Relaxed structures: I4/mmm TiH2(101) on Fm-3m Al(100)

11 cells of TiH2(101) on 12 of Al(100), with [1-5-1] along [011]; the film is strained by +3.0% and −0.1% in the plane and −1.6% along its normal. The learned potential PET-MAD placed the film on the substrate, for up to three pairs of terminations. DFT then relaxed up to 6 Å on each side of the interface, with the rest of the substrate held and the rest of the film rigid, and the same atoms of each slab alone.

The interface (72 Al, 88 H and 44 Ti atoms), relaxed in r2SCAN+rVV10:
204
Lattice="8.4381 0 0 0 11.2508 0 0 0 34.56" pbc="T T F"
Al 1.404 1.403 6.935
Al 4.217 1.403 6.935
Al 7.029 1.403 6.935
Al 1.404 4.216 6.935
Al 4.217 4.216 6.935
Al 7.029 4.216 6.935
Al 1.404 7.028 6.935
Al 4.217 7.028 6.935
Al 7.029 7.028 6.935
Al 1.404 9.841 6.935
Al 4.217 9.841 6.935
Al 7.029 9.841 6.935
Al 2.81 2.811 8.965
Al 5.623 2.811 8.965
Al 8.435 2.811 8.965
Al 2.81 5.624 8.965
Al 5.623 5.624 8.965
Al 8.435 5.624 8.965
Al 2.81 8.436 8.965
Al 5.623 8.436 8.965
Al 8.435 8.436 8.965
Al 2.81 11.249 8.965
Al 5.623 11.249 8.965
Al 8.435 11.249 8.965
Al 1.406 1.406 10.979
Al 4.219 1.406 10.979
Al 7.031 1.406 10.979
Al 1.406 4.219 10.979
Al 4.219 4.219 10.979
Al 7.031 4.219 10.979
Al 1.406 7.031 10.979
Al 4.219 7.031 10.979
Al 7.031 7.031 10.979
Al 1.406 9.844 10.979
Al 4.219 9.844 10.979
Al 7.031 9.844 10.979
Al 0.004 0.015 12.978
Al 5.609 -0.001 12.978
Al 2.782 2.807 12.976
Al 5.612 2.799 12.989
Al 8.414 2.825 12.988
Al 2.808 5.616 12.968
Al 5.631 5.607 12.994
Al 8.422 5.628 12.998
Al 0.004 8.431 12.977
Al 2.804 8.436 12.986
Al 5.619 8.418 12.992
Al 2.804 11.248 12.996
Al 7.046 9.872 14.865
Al 1.318 1.362 15.014
Al 4.129 1.437 14.959
Al 6.964 1.406 14.996
Al 1.366 4.176 14.985
Al 4.166 4.208 14.966
Al 6.98 4.231 15.028
Al 1.456 6.963 14.953
Al 4.251 7.017 14.986
Al 7.071 7.083 15.025
Al 1.41 9.788 15.01
Al 4.235 9.841 15
Al 5.352 0.208 16.912
Al 2.62 2.764 16.992
Al 5.43 3.051 17.033
Al 0.068 5.415 17.024
Al 2.878 5.569 16.977
Al 0.356 8.174 16.986
Al 8.242 2.585 17.103
Al 5.723 5.943 17.101
Al 3.219 8.42 17.095
Al 6.104 8.831 17.142
Al 8.126 10.938 17.095
Al 2.543 11.214 17.07
H 5.49 1.312 18.818
H 6.168 4.433 18.849
H 3.788 6.471 18.84
H 1.458 8.605 18.836
H 2.365 0.327 18.927
H 3.085 3.379 18.852
H 0.683 5.504 18.888
H 6.852 7.541 18.881
H 4.604 9.532 18.878
H 7.737 10.641 18.941
H 0.022 2.426 18.959
Ti 3.691 1.653 19.303
Ti 1.297 3.799 19.32
Ti 4.364 4.744 19.299
Ti 1.977 6.869 19.29
Ti 0.583 0.721 19.437
Ti 5.051 7.799 19.39
Ti 8.098 8.893 19.447
Ti 5.923 10.825 19.433
Ti 6.667 2.72 19.464
Ti 7.342 5.827 19.455
Ti 2.824 9.85 19.465
H 1.866 2.042 20.014
H 4.871 3.011 20.042
H 2.555 5.102 20.001
H 7.191 0.968 20.063
H 7.933 4.073 20.053
H 5.563 6.072 20.079
H 0.208 7.141 20.057
H 3.272 8.108 20.074
H 6.331 9.111 20.108
H 1.014 10.195 20.072
H 4.125 11.181 20.059
H 0.54 0.631 21.349
H 3.608 1.652 21.283
H 1.304 3.699 21.28
H 4.347 4.71 21.282
H 2.046 6.761 21.278
H 5.105 7.768 21.341
H 6.674 2.669 21.368
H 7.424 5.734 21.363
H 8.191 8.808 21.368
H 2.825 9.83 21.372
H 5.899 10.848 21.364
Ti 1.821 1.975 21.938
Ti 4.865 2.99 21.948
Ti 2.562 5.036 21.921
Ti 7.179 0.937 21.977
Ti 7.955 4.006 21.965
Ti 5.616 6.04 21.964
Ti 0.26 7.074 21.962
Ti 3.312 8.088 21.96
Ti 6.382 9.107 21.981
Ti 1.024 10.149 21.979
Ti 4.1 11.18 21.969
H 2.306 0.215 22.548
H 5.377 1.235 22.546
H 0.023 2.251 22.547
H 3.077 3.285 22.532
H 6.144 4.29 22.549
H 0.78 5.318 22.541
H 3.824 6.332 22.536
H 1.527 8.383 22.548
H 6.897 7.35 22.552
H 4.588 9.406 22.551
H 7.665 10.426 22.554
H 7.186 0.81 23.859
H 1.816 1.833 23.859
H 4.885 2.855 23.859
H 7.953 3.878 23.859
H 2.584 4.901 23.859
H 5.652 5.924 23.859
H 0.282 6.947 23.859
H 3.351 7.969 23.859
H 6.419 8.992 23.859
H 1.049 10.015 23.859
H 4.118 11.038 23.859
Ti 2.322 0.088 24.44
Ti 5.39 1.111 24.44
Ti 0.021 2.134 24.44
Ti 3.089 3.157 24.44
Ti 6.157 4.179 24.44
Ti 0.788 5.202 24.44
Ti 3.856 6.225 24.44
Ti 6.925 7.248 24.44
Ti 1.555 8.271 24.44
Ti 4.623 9.293 24.44
Ti 7.692 10.316 24.44
H 0.528 0.386 25.062
H 3.596 1.409 25.062
H 6.664 2.431 25.062
H 1.295 3.454 25.062
H 4.363 4.477 25.062
H 7.431 5.5 25.062
H 2.062 6.523 25.062
H 5.13 7.545 25.062
H 8.198 8.568 25.062
H 2.829 9.591 25.062
H 5.897 10.614 25.062
H 2.337 0.027 26.344
H 5.405 1.05 26.344
H 0.035 2.073 26.344
H 3.104 3.095 26.344
H 6.172 4.118 26.344
H 0.802 5.141 26.344
H 3.871 6.164 26.344
H 6.939 7.187 26.344
H 1.569 8.21 26.344
H 4.638 9.232 26.344
H 7.706 10.255 26.344
Ti 0.539 0.325 26.902
Ti 3.607 1.348 26.902
Ti 6.676 2.371 26.902
Ti 1.306 3.393 26.902
Ti 4.375 4.416 26.902
Ti 7.443 5.439 26.902
Ti 2.073 6.462 26.902
Ti 5.142 7.485 26.902
Ti 8.21 8.507 26.902
Ti 2.84 9.53 26.902
Ti 5.909 10.553 26.902
H 7.189 0.657 27.671
H 1.819 1.68 27.671
H 4.887 2.703 27.671
H 7.956 3.726 27.671
H 2.586 4.748 27.671
H 5.654 5.771 27.671
H 0.285 6.794 27.671
H 3.353 7.817 27.671
H 6.422 8.84 27.671
H 1.052 9.863 27.671
H 4.12 10.885 27.671

The strained slab of I4/mmm TiH2(101) alone (88 H and 44 Ti atoms), relaxed in r2SCAN+rVV10:
132
Lattice="8.4381 0 0 0 11.2508 0 0 0 22.4" pbc="T T F"
H 2.305 0.491 6.658
H 5.373 1.514 6.658
H 0.003 2.537 6.658
H 3.072 3.559 6.658
H 6.14 4.582 6.658
H 0.77 5.605 6.658
H 3.839 6.628 6.658
H 6.907 7.651 6.658
H 1.537 8.673 6.658
H 4.606 9.696 6.658
H 7.674 10.719 6.658
Ti 0.511 0.824 7.48
Ti 3.58 1.847 7.48
Ti 6.648 2.87 7.48
Ti 1.279 3.893 7.48
Ti 4.347 4.915 7.48
Ti 7.415 5.938 7.48
Ti 2.045 6.961 7.48
Ti 5.114 7.984 7.48
Ti 8.182 9.006 7.48
Ti 2.812 10.029 7.48
Ti 5.881 11.052 7.48
H 4.083 0.092 8.027
H 7.152 1.115 8.027
H 1.782 2.138 8.027
H 4.85 3.16 8.027
H 7.919 4.183 8.027
H 2.549 5.206 8.027
H 5.617 6.229 8.027
H 0.248 7.252 8.027
H 3.316 8.274 8.027
H 6.384 9.297 8.027
H 1.015 10.32 8.027
H 0.51 0.712 9.334
H 3.579 1.735 9.334
H 6.647 2.758 9.334
H 1.278 3.781 9.334
H 4.346 4.804 9.334
H 7.414 5.826 9.334
H 2.045 6.849 9.334
H 5.113 7.872 9.334
H 8.181 8.895 9.334
H 2.812 9.918 9.334
H 5.88 10.94 9.334
Ti 7.151 1.007 9.972
Ti 1.782 2.03 9.972
Ti 4.85 3.053 9.972
Ti 7.918 4.075 9.972
Ti 2.549 5.098 9.972
Ti 5.617 6.121 9.972
Ti 0.248 7.144 9.972
Ti 3.316 8.167 9.972
Ti 6.384 9.19 9.972
Ti 1.015 10.212 9.972
Ti 4.083 11.235 9.972
H 2.284 0.277 10.551
H 5.353 1.3 10.551
H 8.421 2.323 10.551
H 3.051 3.346 10.551
H 6.12 4.369 10.551
H 0.75 5.391 10.551
H 3.818 6.414 10.551
H 6.887 7.437 10.551
H 1.517 8.46 10.551
H 4.585 9.482 10.551
H 7.654 10.505 10.551
H 7.147 0.874 11.851
H 1.778 1.897 11.851
H 4.846 2.92 11.851
H 7.914 3.942 11.851
H 2.545 4.965 11.851
H 5.613 5.988 11.851
H 0.243 7.011 11.851
H 3.312 8.034 11.851
H 6.38 9.056 11.851
H 1.01 10.079 11.851
H 4.079 11.102 11.851
Ti 2.283 0.152 12.431
Ti 5.351 1.175 12.431
Ti 8.42 2.198 12.431
Ti 3.05 3.221 12.431
Ti 6.119 4.244 12.431
Ti 0.749 5.266 12.431
Ti 3.817 6.289 12.431
Ti 6.886 7.312 12.431
Ti 1.516 8.335 12.431
Ti 4.584 9.358 12.431
Ti 7.653 10.38 12.431
H 0.489 0.45 13.054
H 3.557 1.473 13.054
H 6.625 2.496 13.054
H 1.256 3.518 13.054
H 4.324 4.541 13.054
H 7.393 5.564 13.054
H 2.023 6.587 13.054
H 5.091 7.61 13.054
H 8.16 8.632 13.054
H 2.79 9.655 13.054
H 5.858 10.678 13.054
H 2.298 0.091 14.336
H 5.366 1.114 14.336
H 8.434 2.137 14.336
H 3.065 3.16 14.336
H 6.133 4.183 14.336
H 0.763 5.205 14.336
H 3.832 6.228 14.336
H 6.9 7.251 14.336
H 1.531 8.274 14.336
H 4.599 9.297 14.336
H 7.667 10.319 14.336
Ti 0.5 0.389 14.894
Ti 3.568 1.412 14.894
Ti 6.637 2.435 14.894
Ti 1.267 3.458 14.894
Ti 4.336 4.481 14.894
Ti 7.404 5.503 14.894
Ti 2.034 6.526 14.894
Ti 5.103 7.549 14.894
Ti 8.171 8.572 14.894
Ti 2.801 9.595 14.894
Ti 5.87 10.617 14.894
H 7.15 0.722 15.662
H 1.78 1.744 15.662
H 4.848 2.767 15.662
H 7.917 3.79 15.662
H 2.547 4.813 15.662
H 5.616 5.836 15.662
H 0.246 6.858 15.662
H 3.314 7.881 15.662
H 6.383 8.904 15.662
H 1.013 9.927 15.662
H 4.081 10.95 15.662
